Relaxed structures from a DFT study of these cases:
- a 2-atom Cu cluster on Ru(0001)
- a single Cu adatom on Ru(0001)
- a 3-atom Cu cluster on Ru(0001)
- a 4-atom Cu cluster on Ru(0001)
- a 5-atom Cu cluster on Ru(0001)
- a 6-atom Cu cluster on Ru(0001)

They can include metastable forms and reference structures, such as a clean host or a free molecule. Learned potentials proposed many of the starting structures, and made any amorphous part.

A slab (Cu3Ru64), relaxed in RPBE with the first 32 atoms held:
67
Lattice="10.9376 0 0 5.4688 9.4723 0 0 0 25.2491" pbc="T T F"
Ru 0 0 2.028
Ru 2.735 0 2.028
Ru 5.469 0 2.028
Ru 8.203 0 2.028
Ru 1.367 2.368 2.028
Ru 4.102 2.368 2.028
Ru 6.837 2.368 2.028
Ru 9.57 2.368 2.028
Ru 2.735 4.737 2.028
Ru 5.469 4.737 2.028
Ru 8.203 4.737 2.028
Ru 10.937 4.737 2.028
Ru 4.102 7.104 2.028
Ru 6.836 7.104 2.028
Ru 9.57 7.104 2.028
Ru 12.305 7.104 2.028
Ru 2.735 1.579 4.185
Ru 5.469 1.579 4.185
Ru 8.203 1.579 4.185
Ru 10.937 1.579 4.185
Ru 4.102 3.947 4.185
Ru 6.836 3.947 4.185
Ru 9.57 3.947 4.185
Ru 12.305 3.947 4.185
Ru 5.469 6.315 4.185
Ru 8.203 6.315 4.185
Ru 10.937 6.315 4.185
Ru 13.672 6.315 4.185
Ru 6.837 8.683 4.185
Ru 9.57 8.683 4.185
Ru 12.305 8.683 4.185
Ru 15.039 8.683 4.185
Ru 0.002 -0.001 6.341
Ru 2.732 -0.001 6.341
Ru 5.469 0.002 6.337
Ru 8.203 0.002 6.337
Ru 1.367 2.357 6.33
Ru 4.103 2.365 6.327
Ru 6.836 2.369 6.335
Ru 9.569 2.365 6.327
Ru 2.744 4.738 6.331
Ru 5.47 4.738 6.331
Ru 8.202 4.738 6.331
Ru 10.928 4.738 6.331
Ru 4.102 7.105 6.342
Ru 6.836 7.109 6.344
Ru 9.569 7.105 6.342
Ru 12.305 7.112 6.323
Ru 2.735 1.585 8.421
Ru 5.463 1.591 8.417
Ru 8.209 1.59 8.417
Ru 10.937 1.584 8.421
Ru 4.118 3.941 8.437
Ru 6.836 3.949 8.417
Ru 9.555 3.942 8.437
Ru 12.305 3.911 8.416
Ru 5.468 6.313 8.427
Ru 8.204 6.313 8.427
Ru 10.93 6.351 8.431
Ru 13.68 6.351 8.431
Ru 6.836 8.687 8.424
Ru 9.578 8.678 8.419
Ru 12.305 8.672 8.419
Ru 15.032 8.678 8.419
Cu 11.009 4.712 10.49
Cu 13.602 4.711 10.489
Cu 12.306 4.745 12.488

A slab (Cu3Ru64), relaxed in PBEsol with the first 32 atoms held:
67
Lattice="10.7644 0 0 5.3822 9.3222 0 0 0 24.8492" pbc="T T F"
Ru 0 0 1.996
Ru 2.692 0 1.996
Ru 5.382 0 1.996
Ru 8.073 0 1.996
Ru 1.345 2.33 1.996
Ru 4.037 2.33 1.996
Ru 6.728 2.33 1.996
Ru 9.419 2.33 1.996
Ru 2.692 4.662 1.996
Ru 5.382 4.662 1.996
Ru 8.073 4.662 1.996
Ru 10.764 4.662 1.996
Ru 4.037 6.992 1.996
Ru 6.728 6.992 1.996
Ru 9.419 6.992 1.996
Ru 12.11 6.992 1.996
Ru 2.692 1.554 4.119
Ru 5.382 1.554 4.119
Ru 8.073 1.554 4.119
Ru 10.764 1.554 4.119
Ru 4.037 3.884 4.119
Ru 6.728 3.884 4.119
Ru 9.419 3.884 4.119
Ru 12.11 3.884 4.119
Ru 5.382 6.215 4.119
Ru 8.073 6.215 4.119
Ru 10.764 6.215 4.119
Ru 13.456 6.215 4.119
Ru 6.728 8.546 4.119
Ru 9.419 8.546 4.119
Ru 12.11 8.546 4.119
Ru 14.801 8.546 4.119
Ru 0.002 0 6.242
Ru 2.69 0 6.242
Ru 5.383 0.002 6.238
Ru 8.073 0.002 6.238
Ru 1.346 2.319 6.229
Ru 4.038 2.328 6.229
Ru 6.728 2.331 6.235
Ru 9.417 2.328 6.229
Ru 2.701 4.664 6.232
Ru 5.383 4.663 6.233
Ru 8.072 4.663 6.233
Ru 10.755 4.664 6.232
Ru 4.037 6.992 6.243
Ru 6.728 6.996 6.245
Ru 9.418 6.992 6.243
Ru 12.11 7 6.226
Ru 2.692 1.559 8.296
Ru 5.377 1.565 8.291
Ru 8.079 1.565 8.291
Ru 10.764 1.559 8.296
Ru 12.11 3.844 8.28
Ru 4.056 3.878 8.309
Ru 6.728 3.886 8.291
Ru 9.401 3.878 8.309
Ru 5.382 6.214 8.301
Ru 8.074 6.214 8.301
Ru 10.757 6.253 8.305
Ru 13.463 6.254 8.305
Ru 6.728 8.55 8.297
Ru 9.426 8.542 8.292
Ru 12.11 8.537 8.292
Ru 14.795 8.542 8.292
Cu 10.844 4.636 10.281
Cu 13.379 4.634 10.28
Cu 12.112 4.625 12.207

A slab (Cu4Ru64), relaxed in r2SCAN+rVV10 with the first 32 atoms held:
68
Lattice="10.7864 0 0 5.3932 9.3413 0 0 0 24.9" pbc="T T F"
Ru 0 0 2
Ru 2.697 0 2
Ru 5.393 0 2
Ru 8.09 0 2
Ru 1.348 2.335 2
Ru 4.045 2.335 2
Ru 6.742 2.335 2
Ru 9.438 2.335 2
Ru 2.697 4.671 2
Ru 5.393 4.671 2
Ru 8.09 4.671 2
Ru 10.786 4.671 2
Ru 4.045 7.006 2
Ru 6.742 7.006 2
Ru 9.438 7.006 2
Ru 12.135 7.006 2
Ru 2.697 1.557 4.127
Ru 5.393 1.557 4.127
Ru 8.09 1.557 4.127
Ru 10.786 1.557 4.127
Ru 4.045 3.892 4.127
Ru 6.742 3.892 4.127
Ru 9.438 3.892 4.127
Ru 12.135 3.892 4.127
Ru 5.393 6.228 4.127
Ru 8.09 6.228 4.127
Ru 10.786 6.228 4.127
Ru 13.483 6.228 4.127
Ru 6.742 8.563 4.127
Ru 9.438 8.563 4.127
Ru 12.135 8.563 4.127
Ru 14.831 8.563 4.127
Ru 10.785 0.005 6.24
Ru 1.347 2.333 6.247
Ru 4.047 2.326 6.248
Ru 5.402 4.654 6.23
Ru 8.094 4.667 6.24
Ru 10.784 4.67 6.247
Ru 13.471 4.664 6.239
Ru 12.128 7.013 6.248
Ru 14.82 7.022 6.231
Ru 5.393 0 6.263
Ru 8.088 0.001 6.255
Ru 6.741 2.333 6.255
Ru 9.438 2.336 6.251
Ru 6.755 7.014 6.251
Ru 9.438 7.01 6.258
Ru 8.094 9.34 6.258
Ru 2.692 1.554 8.31
Ru 5.394 1.56 8.313
Ru 8.093 1.559 8.309
Ru 10.792 1.552 8.309
Ru 4.051 3.843 8.303
Ru 6.77 3.872 8.324
Ru 9.436 3.9 8.309
Ru 12.118 3.883 8.324
Ru 5.399 6.231 8.27
Ru 8.124 6.217 8.321
Ru 10.782 6.225 8.31
Ru 13.443 6.257 8.303
Ru 6.749 8.598 8.321
Ru 9.438 8.563 8.316
Ru 12.138 8.562 8.313
Ru 14.828 8.598 8.325
Cu 2.814 4.738 10.287
Cu 5.33 4.761 10.313
Cu 4.091 6.906 10.313
Cu 6.618 6.936 10.295

A slab (Cu4Ru64), relaxed in r2SCAN+rVV10 with the first 32 atoms held:
68
Lattice="10.7864 0 0 5.3932 9.3413 0 0 0 24.9" pbc="T T F"
Ru 0 0 2
Ru 2.697 0 2
Ru 5.393 0 2
Ru 8.09 0 2
Ru 1.348 2.335 2
Ru 4.045 2.335 2
Ru 6.742 2.335 2
Ru 9.438 2.335 2
Ru 2.697 4.671 2
Ru 5.393 4.671 2
Ru 8.09 4.671 2
Ru 10.786 4.671 2
Ru 4.045 7.006 2
Ru 6.742 7.006 2
Ru 9.438 7.006 2
Ru 12.135 7.006 2
Ru 2.697 1.557 4.127
Ru 5.393 1.557 4.127
Ru 8.09 1.557 4.127
Ru 10.786 1.557 4.127
Ru 4.045 3.892 4.127
Ru 6.742 3.892 4.127
Ru 9.438 3.892 4.127
Ru 12.135 3.892 4.127
Ru 5.393 6.228 4.127
Ru 8.09 6.228 4.127
Ru 10.786 6.228 4.127
Ru 13.483 6.228 4.127
Ru 6.742 8.563 4.127
Ru 9.438 8.563 4.127
Ru 12.135 8.563 4.127
Ru 14.831 8.563 4.127
Ru 0.007 0.004 6.246
Ru 5.386 0.004 6.246
Ru 8.089 0.016 6.238
Ru 6.741 2.339 6.247
Ru 9.438 2.339 6.248
Ru 2.696 4.662 6.246
Ru 5.396 4.668 6.247
Ru 10.784 4.668 6.247
Ru 4.058 6.998 6.238
Ru 6.745 7.005 6.247
Ru 9.434 7.005 6.248
Ru 12.121 6.998 6.238
Ru 2.696 0.005 6.258
Ru 1.353 2.333 6.258
Ru 4.04 2.333 6.258
Ru 8.089 4.671 6.25
Ru 2.696 1.557 8.315
Ru 5.397 1.555 8.312
Ru 8.09 1.562 8.331
Ru 10.783 1.555 8.312
Ru 4.045 3.896 8.312
Ru 6.742 3.892 8.309
Ru 9.438 3.893 8.309
Ru 12.134 3.896 8.312
Ru 5.398 6.225 8.331
Ru 8.09 6.228 8.309
Ru 10.782 6.225 8.33
Ru 13.483 6.186 8.293
Ru 6.738 8.561 8.312
Ru 9.441 8.561 8.312
Ru 12.099 8.584 8.293
Ru 14.867 8.584 8.293
Cu 12.214 7.052 10.325
Cu 14.752 7.053 10.326
Cu 13.483 9.249 10.326
Cu 13.483 7.784 12.178

A slab (Cu4Ru64), relaxed in RPBE with the first 32 atoms held:
68
Lattice="10.9376 0 0 5.4688 9.4723 0 0 0 25.2491" pbc="T T F"
Ru 0 0 2.028
Ru 2.735 0 2.028
Ru 5.469 0 2.028
Ru 8.203 0 2.028
Ru 1.367 2.368 2.028
Ru 4.102 2.368 2.028
Ru 6.837 2.368 2.028
Ru 9.57 2.368 2.028
Ru 2.735 4.737 2.028
Ru 5.469 4.737 2.028
Ru 8.203 4.737 2.028
Ru 10.937 4.737 2.028
Ru 4.102 7.104 2.028
Ru 6.836 7.104 2.028
Ru 9.57 7.104 2.028
Ru 12.305 7.104 2.028
Ru 2.735 1.579 4.185
Ru 5.469 1.579 4.185
Ru 8.203 1.579 4.185
Ru 10.937 1.579 4.185
Ru 4.102 3.947 4.185
Ru 6.836 3.947 4.185
Ru 9.57 3.947 4.185
Ru 12.305 3.947 4.185
Ru 5.469 6.315 4.185
Ru 8.203 6.315 4.185
Ru 10.937 6.315 4.185
Ru 13.672 6.315 4.185
Ru 6.837 8.683 4.185
Ru 9.57 8.683 4.185
Ru 12.305 8.683 4.185
Ru 15.039 8.683 4.185
Ru 5.469 0 6.349
Ru 8.202 0.001 6.341
Ru 10.936 0.006 6.325
Ru 1.365 2.366 6.332
Ru 4.104 2.361 6.336
Ru 6.836 2.366 6.341
Ru 9.571 2.368 6.335
Ru 5.477 4.721 6.32
Ru 8.208 4.732 6.325
Ru 10.935 4.735 6.332
Ru 13.66 4.729 6.325
Ru 6.848 7.112 6.338
Ru 9.571 7.108 6.344
Ru 12.3 7.11 6.336
Ru 15.03 7.119 6.32
Ru 8.207 9.471 6.344
Ru 2.729 1.576 8.42
Ru 5.47 1.582 8.424
Ru 8.207 1.581 8.419
Ru 10.943 1.572 8.418
Ru 4.105 3.901 8.421
Ru 6.864 3.926 8.434
Ru 12.286 3.936 8.433
Ru 9.567 3.955 8.418
Ru 5.478 6.321 8.399
Ru 8.238 6.305 8.431
Ru 10.932 6.312 8.42
Ru 13.633 6.341 8.421
Ru 6.845 8.718 8.431
Ru 9.57 8.683 8.427
Ru 12.308 8.682 8.424
Ru 15.035 8.718 8.434
Cu 2.822 4.787 10.468
Cu 5.408 4.812 10.495
Cu 4.136 7.014 10.495
Cu 6.734 7.046 10.478

A slab (Cu4Ru64), relaxed in PBEsol with the first 32 atoms held:
68
Lattice="10.7644 0 0 5.3822 9.3222 0 0 0 24.8492" pbc="T T F"
Ru 0 0 1.996
Ru 2.692 0 1.996
Ru 5.382 0 1.996
Ru 8.073 0 1.996
Ru 1.345 2.33 1.996
Ru 4.037 2.33 1.996
Ru 6.728 2.33 1.996
Ru 9.419 2.33 1.996
Ru 2.692 4.662 1.996
Ru 5.382 4.662 1.996
Ru 8.073 4.662 1.996
Ru 10.764 4.662 1.996
Ru 4.037 6.992 1.996
Ru 6.728 6.992 1.996
Ru 9.419 6.992 1.996
Ru 12.11 6.992 1.996
Ru 2.692 1.554 4.119
Ru 5.382 1.554 4.119
Ru 8.073 1.554 4.119
Ru 10.764 1.554 4.119
Ru 4.037 3.884 4.119
Ru 6.728 3.884 4.119
Ru 9.419 3.884 4.119
Ru 12.11 3.884 4.119
Ru 5.382 6.215 4.119
Ru 8.073 6.215 4.119
Ru 10.764 6.215 4.119
Ru 13.456 6.215 4.119
Ru 6.728 8.546 4.119
Ru 9.419 8.546 4.119
Ru 12.11 8.546 4.119
Ru 14.801 8.546 4.119
Ru 8.072 0.001 6.243
Ru 10.763 0.005 6.227
Ru 1.344 2.329 6.234
Ru 4.039 2.321 6.236
Ru 6.727 2.329 6.243
Ru 9.419 2.331 6.238
Ru 5.391 4.644 6.218
Ru 8.077 4.657 6.227
Ru 10.762 4.661 6.234
Ru 13.444 4.655 6.226
Ru 6.742 7 6.239
Ru 9.419 6.996 6.246
Ru 12.103 6.998 6.236
Ru 14.79 7.008 6.218
Ru 8.077 9.321 6.246
Ru 5.382 0 6.25
Ru 10.77 1.548 8.294
Ru 2.686 1.551 8.295
Ru 5.383 1.557 8.298
Ru 8.077 1.556 8.294
Ru 4.043 3.835 8.288
Ru 6.756 3.864 8.309
Ru 9.417 3.892 8.294
Ru 12.093 3.875 8.309
Ru 5.388 6.218 8.255
Ru 8.107 6.204 8.306
Ru 10.759 6.212 8.295
Ru 13.415 6.245 8.288
Ru 9.418 8.545 8.301
Ru 12.113 8.544 8.298
Ru 6.735 8.58 8.306
Ru 14.797 8.581 8.31
Cu 2.808 4.729 10.268
Cu 5.319 4.752 10.294
Cu 4.082 6.892 10.294
Cu 6.605 6.922 10.276

A slab (Cu4Ru64), relaxed in RPBE with the first 32 atoms held:
68
Lattice="10.9376 0 0 5.4688 9.4723 0 0 0 25.2491" pbc="T T F"
Ru 0 0 2.028
Ru 2.735 0 2.028
Ru 5.469 0 2.028
Ru 8.203 0 2.028
Ru 1.367 2.368 2.028
Ru 4.102 2.368 2.028
Ru 6.837 2.368 2.028
Ru 9.57 2.368 2.028
Ru 2.735 4.737 2.028
Ru 5.469 4.737 2.028
Ru 8.203 4.737 2.028
Ru 10.937 4.737 2.028
Ru 4.102 7.104 2.028
Ru 6.836 7.104 2.028
Ru 9.57 7.104 2.028
Ru 12.305 7.104 2.028
Ru 2.735 1.579 4.185
Ru 5.469 1.579 4.185
Ru 8.203 1.579 4.185
Ru 10.937 1.579 4.185
Ru 4.102 3.947 4.185
Ru 6.836 3.947 4.185
Ru 9.57 3.947 4.185
Ru 12.305 3.947 4.185
Ru 5.469 6.315 4.185
Ru 8.203 6.315 4.185
Ru 10.937 6.315 4.185
Ru 13.672 6.315 4.185
Ru 6.837 8.683 4.185
Ru 9.57 8.683 4.185
Ru 12.305 8.683 4.185
Ru 15.039 8.683 4.185
Ru 0.007 0.004 6.333
Ru 2.734 0.006 6.344
Ru 5.462 0.004 6.333
Ru 8.203 0.016 6.325
Ru 1.372 2.365 6.344
Ru 4.097 2.365 6.344
Ru 6.835 2.372 6.333
Ru 9.571 2.372 6.333
Ru 2.734 4.729 6.333
Ru 5.472 4.734 6.333
Ru 8.203 4.736 6.335
Ru 10.935 4.734 6.333
Ru 4.115 7.097 6.325
Ru 6.839 7.103 6.333
Ru 9.567 7.103 6.333
Ru 12.291 7.097 6.325
Ru 2.734 1.579 8.426
Ru 5.472 1.577 8.423
Ru 8.203 1.581 8.442
Ru 10.934 1.577 8.423
Ru 6.836 3.947 8.42
Ru 9.571 3.947 8.42
Ru 4.102 3.951 8.423
Ru 12.305 3.951 8.423
Ru 5.47 6.314 8.442
Ru 8.203 6.315 8.42
Ru 10.936 6.314 8.442
Ru 13.672 6.277 8.411
Ru 6.833 8.681 8.423
Ru 9.574 8.681 8.423
Ru 12.272 8.702 8.411
Ru 15.072 8.702 8.411
Cu 12.376 7.145 10.512
Cu 14.968 7.145 10.512
Cu 13.672 9.391 10.512
Cu 13.672 7.894 12.44

A slab (Cu4Ru64), relaxed in PBEsol with the first 32 atoms held:
68
Lattice="10.7644 0 0 5.3822 9.3222 0 0 0 24.8492" pbc="T T F"
Ru 0 0 1.996
Ru 2.692 0 1.996
Ru 5.382 0 1.996
Ru 8.073 0 1.996
Ru 1.345 2.33 1.996
Ru 4.037 2.33 1.996
Ru 6.728 2.33 1.996
Ru 9.419 2.33 1.996
Ru 2.692 4.662 1.996
Ru 5.382 4.662 1.996
Ru 8.073 4.662 1.996
Ru 10.764 4.662 1.996
Ru 4.037 6.992 1.996
Ru 6.728 6.992 1.996
Ru 9.419 6.992 1.996
Ru 12.11 6.992 1.996
Ru 2.692 1.554 4.119
Ru 5.382 1.554 4.119
Ru 8.073 1.554 4.119
Ru 10.764 1.554 4.119
Ru 4.037 3.884 4.119
Ru 6.728 3.884 4.119
Ru 9.419 3.884 4.119
Ru 12.11 3.884 4.119
Ru 5.382 6.215 4.119
Ru 8.073 6.215 4.119
Ru 10.764 6.215 4.119
Ru 13.456 6.215 4.119
Ru 6.728 8.546 4.119
Ru 9.419 8.546 4.119
Ru 12.11 8.546 4.119
Ru 14.801 8.546 4.119
Ru 0.007 0.004 6.234
Ru 2.691 0.005 6.245
Ru 5.375 0.004 6.234
Ru 8.073 0.016 6.226
Ru 1.35 2.328 6.245
Ru 4.032 2.328 6.246
Ru 6.727 2.334 6.235
Ru 9.419 2.334 6.235
Ru 2.691 4.653 6.234
Ru 5.385 4.659 6.235
Ru 8.073 4.661 6.238
Ru 10.762 4.659 6.235
Ru 4.05 6.984 6.226
Ru 6.731 6.991 6.235
Ru 9.415 6.991 6.235
Ru 12.097 6.984 6.226
Ru 2.691 1.554 8.3
Ru 5.386 1.552 8.297
Ru 8.073 1.559 8.316
Ru 10.761 1.552 8.297
Ru 4.037 3.888 8.297
Ru 6.728 3.885 8.294
Ru 9.419 3.885 8.294
Ru 12.11 3.888 8.297
Ru 5.387 6.213 8.316
Ru 8.073 6.215 8.294
Ru 10.76 6.213 8.315
Ru 13.456 6.173 8.278
Ru 6.724 8.543 8.297
Ru 9.422 8.543 8.297
Ru 12.074 8.567 8.278
Ru 14.836 8.566 8.278
Cu 12.19 7.038 10.306
Cu 14.722 7.038 10.307
Cu 13.456 9.23 10.307
Cu 13.455 7.768 12.155

A slab (Cu5Ru64), relaxed in r2SCAN+rVV10 with the first 32 atoms held:
69
Lattice="10.7864 0 0 5.3932 9.3413 0 0 0 24.9" pbc="T T F"
Ru 0 0 2
Ru 2.697 0 2
Ru 5.393 0 2
Ru 8.09 0 2
Ru 1.348 2.335 2
Ru 4.045 2.335 2
Ru 6.742 2.335 2
Ru 9.438 2.335 2
Ru 2.697 4.671 2
Ru 5.393 4.671 2
Ru 8.09 4.671 2
Ru 10.786 4.671 2
Ru 4.045 7.006 2
Ru 6.742 7.006 2
Ru 9.438 7.006 2
Ru 12.135 7.006 2
Ru 2.697 1.557 4.127
Ru 5.393 1.557 4.127
Ru 8.09 1.557 4.127
Ru 10.786 1.557 4.127
Ru 4.045 3.892 4.127
Ru 6.742 3.892 4.127
Ru 9.438 3.892 4.127
Ru 12.135 3.892 4.127
Ru 5.393 6.228 4.127
Ru 8.09 6.228 4.127
Ru 10.786 6.228 4.127
Ru 13.483 6.228 4.127
Ru 6.742 8.563 4.127
Ru 9.438 8.563 4.127
Ru 12.135 8.563 4.127
Ru 14.831 8.563 4.127
Ru 2.71 0.017 6.243
Ru 10.778 0.017 6.242
Ru 1.351 2.341 6.244
Ru 2.698 4.671 6.249
Ru 5.397 4.663 6.248
Ru 8.091 4.663 6.248
Ru 10.79 4.671 6.25
Ru 6.744 6.991 6.219
Ru 9.451 7.001 6.244
Ru 12.137 7.007 6.246
Ru 14.824 7.001 6.244
Ru 5.401 0.009 6.253
Ru 8.088 0.009 6.253
Ru 4.05 2.335 6.259
Ru 6.744 2.336 6.261
Ru 9.439 2.335 6.259
Ru 2.701 1.589 8.328
Ru 5.393 1.556 8.313
Ru 8.094 1.557 8.313
Ru 10.787 1.589 8.328
Ru 4.043 3.891 8.311
Ru 6.743 3.897 8.31
Ru 9.444 3.891 8.311
Ru 12.137 3.894 8.311
Ru 5.403 6.181 8.305
Ru 8.085 6.181 8.306
Ru 10.811 6.221 8.33
Ru 13.462 6.221 8.33
Ru 6.743 8.57 8.262
Ru 9.479 8.594 8.31
Ru 12.137 8.562 8.312
Ru 14.795 8.593 8.31
Cu 4.204 7.065 10.292
Cu 6.743 7.069 10.34
Cu 9.282 7.065 10.293
Cu 5.476 9.219 10.32
Cu 8.009 9.219 10.319

A slab (Cu5Ru64), relaxed in r2SCAN+rVV10 with the first 32 atoms held:
69
Lattice="10.7864 0 0 5.3932 9.3413 0 0 0 24.9" pbc="T T F"
Ru 0 0 2
Ru 2.697 0 2
Ru 5.393 0 2
Ru 8.09 0 2
Ru 1.348 2.335 2
Ru 4.045 2.335 2
Ru 6.742 2.335 2
Ru 9.438 2.335 2
Ru 2.697 4.671 2
Ru 5.393 4.671 2
Ru 8.09 4.671 2
Ru 10.786 4.671 2
Ru 4.045 7.006 2
Ru 6.742 7.006 2
Ru 9.438 7.006 2
Ru 12.135 7.006 2
Ru 2.697 1.557 4.127
Ru 5.393 1.557 4.127
Ru 8.09 1.557 4.127
Ru 10.786 1.557 4.127
Ru 4.045 3.892 4.127
Ru 6.742 3.892 4.127
Ru 9.438 3.892 4.127
Ru 12.135 3.892 4.127
Ru 5.393 6.228 4.127
Ru 8.09 6.228 4.127
Ru 10.786 6.228 4.127
Ru 13.483 6.228 4.127
Ru 6.742 8.563 4.127
Ru 9.438 8.563 4.127
Ru 12.135 8.563 4.127
Ru 14.831 8.563 4.127
Ru 1.351 2.33 6.249
Ru 4.044 2.324 6.244
Ru 5.418 4.676 6.235
Ru 10.783 4.676 6.249
Ru 13.47 4.663 6.216
Ru 4.061 7.025 6.235
Ru 6.748 7.01 6.246
Ru 9.439 7.014 6.249
Ru 12.124 7.011 6.243
Ru 8.097 9.339 6.249
Ru 0.001 0.003 6.255
Ru 5.392 0 6.265
Ru 8.093 0.006 6.255
Ru 6.748 2.335 6.255
Ru 9.437 2.335 6.255
Ru 8.093 4.671 6.255
Ru 2.697 1.573 8.332
Ru 5.388 1.56 8.321
Ru 8.09 1.557 8.315
Ru 10.789 1.552 8.315
Ru 4.049 3.865 8.252
Ru 6.747 3.891 8.336
Ru 9.435 3.897 8.315
Ru 12.11 3.878 8.331
Ru 5.425 6.246 8.318
Ru 8.093 6.229 8.31
Ru 10.801 6.22 8.332
Ru 13.461 6.246 8.252
Ru 6.745 8.566 8.31
Ru 9.438 8.563 8.311
Ru 12.135 8.558 8.321
Ru 14.833 8.568 8.336
Cu 5.159 4.636 10.328
Cu 14.685 6.817 10.329
Cu 2.859 3.308 10.361
Cu 12.387 5.49 10.362
Cu 3.398 5.072 11.886

A slab (Cu5Ru64), relaxed in r2SCAN+rVV10 with the first 32 atoms held:
69
Lattice="10.7864 0 0 5.3932 9.3413 0 0 0 24.9" pbc="T T F"
Ru 0 0 2
Ru 2.697 0 2
Ru 5.393 0 2
Ru 8.09 0 2
Ru 1.348 2.335 2
Ru 4.045 2.335 2
Ru 6.742 2.335 2
Ru 9.438 2.335 2
Ru 2.697 4.671 2
Ru 5.393 4.671 2
Ru 8.09 4.671 2
Ru 10.786 4.671 2
Ru 4.045 7.006 2
Ru 6.742 7.006 2
Ru 9.438 7.006 2
Ru 12.135 7.006 2
Ru 2.697 1.557 4.127
Ru 5.393 1.557 4.127
Ru 8.09 1.557 4.127
Ru 10.786 1.557 4.127
Ru 4.045 3.892 4.127
Ru 6.742 3.892 4.127
Ru 9.438 3.892 4.127
Ru 12.135 3.892 4.127
Ru 5.393 6.228 4.127
Ru 8.09 6.228 4.127
Ru 10.786 6.228 4.127
Ru 13.483 6.228 4.127
Ru 6.742 8.563 4.127
Ru 9.438 8.563 4.127
Ru 12.135 8.563 4.127
Ru 14.831 8.563 4.127
Ru 2.686 0.017 6.23
Ru 5.405 0.007 6.245
Ru 10.78 0.006 6.243
Ru 4.043 2.341 6.242
Ru 5.39 4.67 6.25
Ru 8.091 4.662 6.243
Ru 6.727 6.998 6.237
Ru 9.447 6.989 6.23
Ru 12.139 7.002 6.241
Ru 8.091 0.006 6.255
Ru 6.747 2.333 6.255
Ru 9.435 2.334 6.261
Ru 12.133 2.337 6.254
Ru 2.696 4.671 6.252
Ru 10.787 4.668 6.254
Ru 4.043 7.004 6.25
Ru 2.694 1.577 8.329
Ru 5.399 1.575 8.327
Ru 8.088 1.556 8.319
Ru 10.792 1.554 8.313
Ru 4.049 3.885 8.311
Ru 6.737 3.889 8.31
Ru 9.438 3.898 8.313
Ru 12.137 3.894 8.311
Ru 5.402 6.233 8.336
Ru 8.088 6.186 8.295
Ru 10.802 6.216 8.329
Ru 13.479 6.234 8.311
Ru 6.705 8.582 8.295
Ru 9.445 8.567 8.256
Ru 12.153 8.558 8.327
Ru 14.826 8.561 8.31
Cu 9.407 7.052 10.322
Cu 10.615 9.241 10.335
Cu 8.115 9.292 10.322
Cu 6.888 7.092 10.358
Cu 8.273 7.891 12.179

A slab (Cu5Ru64), relaxed in RPBE with the first 32 atoms held:
69
Lattice="10.9376 0 0 5.4688 9.4723 0 0 0 25.2491" pbc="T T F"
Ru 0 0 2.028
Ru 2.735 0 2.028
Ru 5.469 0 2.028
Ru 8.203 0 2.028
Ru 1.367 2.368 2.028
Ru 4.102 2.368 2.028
Ru 6.837 2.368 2.028
Ru 9.57 2.368 2.028
Ru 2.735 4.737 2.028
Ru 5.469 4.737 2.028
Ru 8.203 4.737 2.028
Ru 10.937 4.737 2.028
Ru 4.102 7.104 2.028
Ru 6.836 7.104 2.028
Ru 9.57 7.104 2.028
Ru 12.305 7.104 2.028
Ru 2.735 1.579 4.185
Ru 5.469 1.579 4.185
Ru 8.203 1.579 4.185
Ru 10.937 1.579 4.185
Ru 4.102 3.947 4.185
Ru 6.836 3.947 4.185
Ru 9.57 3.947 4.185
Ru 12.305 3.947 4.185
Ru 5.469 6.315 4.185
Ru 8.203 6.315 4.185
Ru 10.937 6.315 4.185
Ru 13.672 6.315 4.185
Ru 6.837 8.683 4.185
Ru 9.57 8.683 4.185
Ru 12.305 8.683 4.185
Ru 15.039 8.683 4.185
Ru 2.743 0.013 6.331
Ru 5.471 0.006 6.34
Ru 8.199 0.006 6.34
Ru 10.927 0.013 6.331
Ru 4.103 2.366 6.345
Ru 6.835 2.367 6.347
Ru 9.567 2.366 6.345
Ru 12.304 2.372 6.329
Ru 2.732 4.733 6.334
Ru 5.47 4.728 6.336
Ru 8.2 4.728 6.336
Ru 10.938 4.733 6.334
Ru 6.835 7.089 6.31
Ru 9.58 7.096 6.329
Ru 12.304 7.103 6.329
Ru 15.028 7.096 6.329
Ru 2.738 1.61 8.437
Ru 5.466 1.576 8.424
Ru 8.204 1.577 8.424
Ru 10.933 1.609 8.437
Ru 4.096 3.943 8.421
Ru 9.575 3.943 8.421
Ru 12.304 3.944 8.421
Ru 6.835 3.95 8.421
Ru 5.474 6.269 8.423
Ru 8.196 6.269 8.423
Ru 10.962 6.305 8.437
Ru 13.646 6.305 8.437
Ru 6.835 8.692 8.389
Ru 9.608 8.708 8.426
Ru 12.304 8.681 8.421
Ru 15 8.708 8.426
Cu 4.228 7.143 10.468
Cu 9.442 7.143 10.468
Cu 6.835 7.15 10.518
Cu 5.533 9.358 10.496
Cu 8.136 9.358 10.496
